Relaxed surfaces of Tl3SbS3 (R3m)

Miller indices refer to the conventional cell with roughly a = 9.5 Å, c = 7.4 Å. A slab's termination, or an adsorbate's site, needn't be the most stable one. Unless it was free, the lattice is the bulk crystal's, which may come from another functional.

A (10-11) slab (9 S, 3 Sb and 9 Tl atoms), relaxed in r2SCAN+rVV10 with the first 7 atoms held:
21
Lattice="6.0255 0 0 -1.5023 5.8352 0 0 0 28.7984" pbc="T T F"
Tl 0.764 0.985 12.704
Sb 3.028 3.906 13.665
S 4.03 0.458 13.821
S -0.561 4.017 13.821
S 2.528 3.261 15.968
Tl 5.287 2.032 16.094
Tl 0.65 5.627 16.094
Tl 2.373 3.062 7.288
Sb 0.055 0.071 8.146
S 2.479 0.197 8.324
S -0.428 2.45 8.324
S 4.028 5.196 10.422
Tl 3.704 1.741 10.632
Tl 0.763 4.021 10.632
Tl 3.786 4.884 18.185
Sb 1.521 1.962 19.222
S 3.978 2.08 19.307
S 1.022 4.371 19.307
S 1.085 1.4 21.526
Tl 3.782 0.127 21.554
Tl -0.82 3.694 21.554

A (11-20) slab (9 S, 3 Sb and 9 Tl atoms), relaxed in r2SCAN+rVV10:
21
Lattice="6.0255 0 0 -3.0046 6.744 0 0 0 29.7918" pbc="T T F"
Tl 1.301 4.16 7.409
S -2.002 5.073 8.301
S 0.851 3.507 10.128
Sb 4.417 3.46 10.051
Tl 2.135 6.397 10.254
Tl 2.225 0.923 11.907
S -2.063 4.878 11.998
S -0.53 1.522 13.048
Tl 0.685 4.286 13.084
S 2.396 0.151 14.896
Tl 3.567 2.926 14.896
Sb 2.988 6.741 14.896
S -0.53 1.522 16.744
Tl 0.685 4.286 16.708
S -2.063 4.878 17.793
Tl 2.225 0.923 17.885
Tl 2.135 6.397 19.538
S 0.851 3.507 19.664
Sb 4.417 3.46 19.741
S -2.002 5.073 21.491
Tl 1.301 4.16 22.383

A (01-12) slab (12 S, 4 Sb and 12 Tl atoms), relaxed in r2SCAN+rVV10 with the first 11 atoms held:
28
Lattice="6.0255 0 0 0 9.5245 0 0 0 27.4929" pbc="T T F"
Tl 0.764 1.829 11.472
Tl 0.764 7.696 11.472
S 4.03 2.905 12.079
S 4.03 6.62 12.079
Tl 2.152 4.762 13.549
Sb 3.028 0 13.944
S 5.464 0 14.136
Tl 5.287 2.934 14.844
Tl 5.287 6.591 14.844
S 2.528 1.857 15.451
S 2.528 7.667 15.451
Sb 5.897 0 7.263
S 2.294 0 7.563
Tl 2.355 2.876 8.152
Tl 2.355 6.649 8.152
S 5.423 1.895 8.723
S 5.423 7.629 8.723
Tl 3.692 0 10.318
Sb 4.544 4.762 10.563
S 0.955 4.762 10.733
Tl 0.599 0 16.952
Sb 1.406 4.762 17.266
S 3.873 4.762 17.427
Tl 3.68 1.912 18.227
Tl 3.68 7.613 18.227
S 0.917 2.905 18.755
S 0.917 6.62 18.755
Tl 5.198 4.762 20.168

A (11-23) slab (15 S, 5 Sb and 15 Tl atoms), relaxed in r2SCAN+rVV10 with the first 14 atoms held:
35
Lattice="6.0255 0 0 1.5023 14.6793 0 0 0 26.0488" pbc="T T F"
Tl 2.266 11.915 10.937
S 5.532 10.728 11.281
Sb 4.53 3.857 11.576
Tl 0.764 0.795 11.778
S 0.941 3.813 11.762
Tl 3.654 8.582 12.285
S 4.03 1.703 12.616
Tl 0.764 6.505 13.125
S 4.03 5.318 13.469
Sb 4.53 13.127 13.764
Tl 6.789 10.065 13.965
S 6.966 13.082 13.95
Tl 2.152 3.173 14.473
S 4.03 10.973 14.804
Sb 7.406 14.643 7.27
Tl 3.773 11.565 7.456
S 3.8 14.558 7.586
S 6.924 12.465 8.254
Tl 2.4 2.541 8.731
S 5.42 1.487 9.111
Sb 6.021 9.269 9.381
S 2.43 9.195 9.543
Tl 2.339 6.2 9.632
Tl 5.2 13.937 10.243
S 5.55 7.094 10.386
Tl 5.25 1.036 15.303
S 4.043 14.571 15.642
Sb 2.936 7.739 15.893
S 5.398 7.702 16.086
Tl 5.212 4.749 16.191
Tl 2.185 12.446 16.636
S 2.441 5.593 16.925
Tl 5.217 10.323 17.49
S 2.424 9.226 17.743
Tl 6.745 7.087 18.738

A (0001) slab (15 S, 5 Sb and 15 Tl atoms), relaxed in r2SCAN+rVV10 with the first 14 atoms held:
35
Lattice="9.5245 0 0 4.7623 8.2485 0 0 0 25.9974" pbc="T T F"
S 7.667 4.427 10.834
S 11.382 4.427 10.834
S 9.525 7.644 10.834
Tl 9.525 2.112 11.408
Tl 6.591 7.193 11.408
Tl 12.458 7.193 11.408
Sb 4.762 2.749 12.126
S 2.905 1.677 13.297
S 6.62 1.677 13.297
S 4.762 4.894 13.297
Tl 7.696 4.443 13.871
Tl 11.353 4.443 13.871
Tl 9.525 7.61 13.871
Sb 0 0 14.59
Sb 0 0 7.214
S 9.525 2.139 8.37
S 6.614 7.179 8.37
S 12.435 7.179 8.37
Tl 2.876 1.661 9.026
Tl 6.648 1.661 9.026
Tl 4.762 4.927 9.026
Sb 9.525 5.499 9.607
S 9.525 2.144 15.749
S 6.619 7.176 15.749
S 12.43 7.176 15.749
Tl 2.933 1.694 16.362
Tl 6.591 1.694 16.362
Tl 4.762 4.861 16.362
Sb 9.525 5.499 16.938
S 7.662 4.423 18.108
S 11.387 4.423 18.108
S 9.525 7.65 18.108
Tl 9.525 2.298 18.771
Tl 6.753 7.099 18.771
Tl 12.296 7.099 18.771

A (31-42) slab (18 S, 6 Sb and 18 Tl atoms), relaxed in r2SCAN+rVV10 with the first 21 atoms held:
42
Lattice="6.0255 0 0 0.0163 16.5118 0 0 0 28.9181" pbc="T T F"
Tl 3.785 10.066 11.993
S 4.03 2.323 12.319
Tl 0.65 7.954 12.74
Sb 4.53 0.02 12.968
Tl 2.282 13.458 13.035
S 0.941 0.177 13.078
S 2.528 5.681 13.409
Tl 5.287 4.565 13.938
S 5.549 13.333 14.264
Tl 2.152 2.452 14.685
Sb 0.023 11.031 14.913
Tl 3.785 7.956 14.98
S 2.459 11.187 15.023
S 4.03 0.18 15.354
Tl 0.78 15.575 15.883
S 1.026 7.832 16.21
Tl 3.671 13.462 16.63
Tl 5.287 2.455 16.925
Sb 1.526 5.529 16.858
S 3.962 5.686 16.968
S 5.549 11.19 17.299
Tl 4.413 13.333 7.405
S 1.193 13.469 8.577
Sb 1.566 11.135 9.032
Tl 5.43 8.021 9.186
S 4.027 11.148 9.176
S 2.578 7.829 10.355
Tl 5.284 13.423 10.942
Sb 3.042 5.53 11.021
Tl 0.852 2.467 11.114
S 5.476 5.677 11.103
S 1.037 11.115 11.433
Tl 2.254 10.099 17.786
S 2.548 2.356 18.151
Tl 5.214 7.962 18.538
Sb 3.004 0.054 18.886
S 5.465 0.176 18.89
S 1.035 5.702 19.222
Tl 3.776 4.64 19.731
Tl 0.707 2.562 20.441
S 2.582 0.295 21.243
Tl 5.93 15.543 21.448

A (21-31) slab (12 S, 4 Sb and 12 Tl atoms), relaxed in r2SCAN+rVV10 with the first 13 atoms held:
28
Lattice="6.0255 0 0 1.5186 11.1808 0 0 0 28.3258" pbc="T T F"
S 2.528 6.688 11.793
Sb 4.53 1.037 12.343
S 0.941 1.21 12.425
Tl 5.287 5.68 12.508
Tl 3.785 9.202 12.945
Tl 2.152 3.73 13.611
S 7.051 9.293 14.177
S 4.03 1.609 14.666
Sb 1.526 7.138 15.216
S 3.962 7.312 15.298
Tl 0.764 0.601 15.381
Tl 5.287 4.123 15.817
Tl 5.173 9.832 16.484
Tl 5.902 8.059 7.4
S 2.659 8.418 8.528
Sb 3.043 6.221 9.435
S 5.504 6.26 9.559
Tl 0.912 3.107 10.095
Tl 6.76 8.824 10.867
S 4.062 3.187 11.282
S 2.541 4.25 17.049
S 7.062 7.751 17.513
Sb 2.992 2.108 18.165
S 5.451 2.231 18.154
Tl 3.77 6.773 18.197
Tl 0.691 4.844 19.267
S 2.558 2.745 20.445
Tl 5.941 1.48 20.845

A (12-32) slab (15 S, 5 Sb and 15 Tl atoms), relaxed in r2SCAN+rVV10 with the first 18 atoms held:
35
Lattice="7.383 0 0 -2.4521 11.0004 0 0 0 28.3344" pbc="T T F"
S -0.861 9.477 11.48
Tl 3.606 2.805 11.603
Tl 4.938 6.403 11.965
S 2.831 8.57 12.004
S 6.578 1.159 12.409
Sb 1.251 6.884 12.798
Tl 1.154 10.639 13.433
S 2.831 5.354 13.862
Tl 4.845 9.682 13.986
Tl 1.247 2.279 14.348
S -0.861 4.447 14.386
S 0.435 8.036 14.792
Sb 4.942 2.76 15.18
Tl 4.845 6.516 15.816
S 6.522 1.23 16.245
Tl 1.154 5.559 16.369
Tl 2.486 9.157 16.731
S 2.831 0.324 16.769
Tl 0.614 3.977 7.864
Sb 4.353 4.504 8.187
S 5.989 6.154 8.83
Tl 3.539 7.9 9.031
S 5.392 2.577 9.224
S 1.669 1.632 9.625
Tl 1.281 10.585 9.586
S 2.662 5.201 9.847
Sb 0.027 0.028 10.427
Tl -0.073 3.85 11.249
S 4.168 3.919 17.158
Sb -1.201 9.598 17.541
Tl 1.17 2.338 18.187
S 0.422 8.123 18.594
Tl 4.9 1.495 18.673
S -2.015 10.749 19.515
Tl 0.545 10.082 20.639
